Relaxed surfaces of Au3Be2Cu6Zn4 (I4/mmm)

Miller indices refer to the conventional cell with roughly a = 3.0 Å, c = 43.7 Å. A slab's termination, or an adsorbate's site, needn't be the most stable one. Unless it was free, the lattice is the bulk crystal's, which may come from another functional.

A (001) slab (Au3Be2Cu6Zn4), relaxed in r2SCAN with the first 8 atoms held:
15
Lattice="2.939 0 0 0 2.939 0 0 0 34.6176" pbc="T T F"
Zn 0 0 5.922
Cu 1.47 1.47 7.246
Cu 0 0 8.644
Be 1.47 1.47 9.76
Au 0 0 11.272
Be 1.47 1.47 12.784
Cu 0 0 13.917
Cu 1.47 1.47 15.274
Zn 0 0 16.68
Au 1.47 1.47 18.454
Zn 0 0 20.252
Cu 1.47 1.47 21.669
Cu 0 0 22.996
Zn 1.47 1.47 24.469
Au 0 0 26.145

A (001) slab with C added as an adsorbate (Au15Be10CCu30Zn20), relaxed in r2SCAN with the first 35 atoms held:
76
Lattice="2.939 5.8781 0 -5.8781 2.939 0 0 0 34.6176" pbc="T T F"
Au 0 0 5.961
Au -2.939 2.939 5.961
Au 0 2.939 5.961
Au -2.939 5.878 5.961
Au 0 5.878 5.961
Zn -1.47 1.47 7.635
Zn -4.409 4.409 7.635
Zn -1.47 4.409 7.635
Zn 1.47 4.409 7.635
Zn -1.47 7.348 7.635
Cu 0 0 9.106
Cu -2.939 2.939 9.106
Cu 0 2.939 9.106
Cu -2.939 5.878 9.106
Cu 0 5.878 9.106
Cu -1.47 1.47 10.428
Cu -4.409 4.409 10.428
Cu -1.47 4.409 10.428
Cu 1.47 4.409 10.428
Cu -1.47 7.348 10.428
Zn 0 0 11.857
Zn -2.939 2.939 11.857
Zn 0 2.939 11.857
Zn -2.939 5.878 11.857
Zn 0 5.878 11.857
Au -1.47 1.47 13.655
Au -4.409 4.409 13.655
Au -1.47 4.409 13.655
Au 1.47 4.409 13.655
Au -1.47 7.348 13.655
Zn 0 0 15.433
Zn -2.939 2.939 15.433
Zn 0 2.939 15.433
Zn -2.939 5.878 15.433
Zn 0 5.878 15.433
Cu -1.469 1.464 16.836
Cu -4.403 4.409 16.836
Cu -1.475 4.408 16.836
Cu 1.469 4.414 16.836
Cu -1.47 7.348 16.837
Cu -5.868 2.945 18.19
Cu -2.933 2.929 18.19
Cu 0 2.939 18.203
Cu -2.945 5.888 18.19
Cu -0.01 5.872 18.19
Be -1.481 1.45 19.322
Be -4.389 4.397 19.322
Be -1.489 4.42 19.322
Be 1.481 4.428 19.322
Be -1.47 7.348 19.346
Au 0.013 0.032 20.828
Au -2.907 2.926 20.828
Au 0 2.939 20.843
Au -0.013 5.846 20.828
Au -2.971 5.891 20.828
Be -1.47 7.348 22.329
Be -1.499 1.41 22.391
Be -4.349 4.379 22.391
Be -1.529 4.438 22.391
Be 1.499 4.468 22.391
Cu -2.888 2.885 23.483
Cu 0 2.939 23.477
Cu -5.824 2.99 23.483
Cu -0.054 5.827 23.483
Cu -2.99 5.933 23.483
Cu -1.47 7.348 24.727
Cu -1.409 1.364 24.924
Cu -1.575 4.348 24.924
Cu -4.303 4.469 24.924
Cu 1.409 4.514 24.924
Zn 0 2.939 26.179
Zn -5.79 2.934 26.367
Zn -2.944 2.851 26.367
Zn -0.088 5.883 26.367
Zn -2.934 5.966 26.367
C -1.47 7.348 26.766

A (001) slab with CO added as an adsorbate (Au15Be10CCu30OZn20), relaxed in r2SCAN with the first 35 atoms held:
77
Lattice="2.939 5.8781 0 -5.8781 2.939 0 0 0 34.6176" pbc="T T F"
Au 0 0 5.961
Au -2.939 2.939 5.961
Au 0 2.939 5.961
Au -2.939 5.878 5.961
Au 0 5.878 5.961
Zn -1.47 1.47 7.635
Zn -4.409 4.409 7.635
Zn -1.47 4.409 7.635
Zn 1.47 4.409 7.635
Zn -1.47 7.348 7.635
Cu 0 0 9.106
Cu -2.939 2.939 9.106
Cu 0 2.939 9.106
Cu -2.939 5.878 9.106
Cu 0 5.878 9.106
Cu -1.47 1.47 10.428
Cu -4.409 4.409 10.428
Cu -1.47 4.409 10.428
Cu 1.47 4.409 10.428
Cu -1.47 7.348 10.428
Zn 0 0 11.857
Zn -2.939 2.939 11.857
Zn 0 2.939 11.857
Zn -2.939 5.878 11.857
Zn 0 5.878 11.857
Au -1.47 1.47 13.655
Au -4.409 4.409 13.655
Au -1.47 4.409 13.655
Au 1.47 4.409 13.655
Au -1.47 7.348 13.655
Zn 0 0 15.433
Zn -2.939 2.939 15.433
Zn 0 2.939 15.433
Zn -2.939 5.878 15.433
Zn 0 5.878 15.433
Cu -1.467 1.475 16.832
Cu -4.403 4.406 16.832
Cu -1.47 4.409 16.837
Cu 1.464 4.412 16.832
Cu -1.473 7.343 16.832
Cu 0 0 18.17
Cu -2.938 2.93 18.19
Cu 0.01 2.941 18.19
Cu -2.949 5.877 18.19
Cu -0.002 5.888 18.19
Be -1.455 1.468 19.314
Be -4.411 4.394 19.314
Be -1.47 4.409 19.305
Be 1.472 4.424 19.314
Be -1.485 7.35 19.314
Au -0.001 0.001 20.797
Au -2.922 2.93 20.832
Au 0.01 2.958 20.832
Au -2.95 5.862 20.832
Au -0.018 5.89 20.832
Be -1.423 1.474 22.36
Be -4.406 4.363 22.36
Be -1.47 4.409 22.37
Be 1.466 4.455 22.36
Be -1.516 7.345 22.36
Cu -0.001 0 23.429
Cu -2.913 2.881 23.469
Cu 0.058 2.967 23.469
Cu -2.999 5.852 23.469
Cu -0.027 5.938 23.469
Cu -1.47 4.409 24.831
Cu -1.373 1.43 24.872
Cu -4.449 4.312 24.872
Cu 1.509 4.506 24.872
Cu -1.567 7.388 24.872
Zn -2.892 2.889 26.148
Zn 0.05 2.987 26.148
Zn -2.99 5.831 26.148
Zn -0.048 5.929 26.148
Zn -0.001 0.001 26.385
C -2.935 8.802 28.384
O -2.929 8.788 29.52

A (001) slab with CO added as an adsorbate (Au15Be10CCu30OZn20), relaxed in r2SCAN with the first 40 atoms held:
77
Lattice="2.939 5.8781 0 -5.8781 2.939 0 0 0 34.6176" pbc="T T F"
Zn 0 0 5.922
Zn -2.939 2.939 5.922
Zn 0 2.939 5.922
Zn -2.939 5.878 5.922
Zn 0 5.878 5.922
Cu -1.47 1.47 7.246
Cu -4.409 4.409 7.246
Cu -1.47 4.409 7.246
Cu 1.47 4.409 7.246
Cu -1.47 7.348 7.246
Cu 0 0 8.644
Cu -2.939 2.939 8.644
Cu 0 2.939 8.644
Cu -2.939 5.878 8.644
Cu 0 5.878 8.644
Be -1.47 1.47 9.76
Be -4.409 4.409 9.76
Be -1.47 4.409 9.76
Be 1.47 4.409 9.76
Be -1.47 7.348 9.76
Au 0 0 11.272
Au -2.939 2.939 11.272
Au 0 2.939 11.272
Au -2.939 5.878 11.272
Au 0 5.878 11.272
Be -1.47 1.47 12.784
Be -4.409 4.409 12.784
Be -1.47 4.409 12.784
Be 1.47 4.409 12.784
Be -1.47 7.348 12.784
Cu 0 0 13.917
Cu -2.939 2.939 13.917
Cu 0 2.939 13.917
Cu -2.939 5.878 13.917
Cu 0 5.878 13.917
Cu -1.47 1.47 15.274
Cu -4.409 4.409 15.274
Cu -1.47 4.409 15.274
Cu 1.47 4.409 15.274
Cu -1.47 7.348 15.274
Zn 0 0.003 16.674
Zn -2.936 2.941 16.674
Zn 0.001 2.94 16.678
Zn -2.94 5.877 16.674
Zn 0.002 5.877 16.674
Au -1.479 1.475 18.45
Au -4.409 4.398 18.453
Au -1.463 4.423 18.451
Au 1.485 4.407 18.451
Au -1.467 7.35 18.465
Zn 0.004 2.943 20.204
Zn -2.943 2.965 20.253
Zn -2.925 5.858 20.253
Zn 0.028 5.89 20.253
Zn 2.919 5.873 20.253
Cu -1.464 1.52 21.665
Cu -4.45 4.413 21.663
Cu -1.418 4.411 21.665
Cu 1.475 4.366 21.665
Cu -1.465 7.351 21.673
Cu 0.007 2.943 23.013
Cu -2.948 2.993 22.988
Cu -2.92 5.832 22.988
Cu 0.055 5.895 22.987
Cu 2.896 5.869 22.988
Zn -1.463 7.352 24.391
Zn -1.433 1.53 24.466
Zn -4.458 4.444 24.467
Zn -1.407 4.382 24.467
Zn 1.445 4.357 24.467
Au -2.982 2.961 26.094
Au -2.883 5.865 26.095
Au 0.025 5.932 26.095
Au -2.95 8.773 26.094
Au 0.005 2.946 26.341
C 0.009 2.911 28.359
O 0.014 2.867 29.493
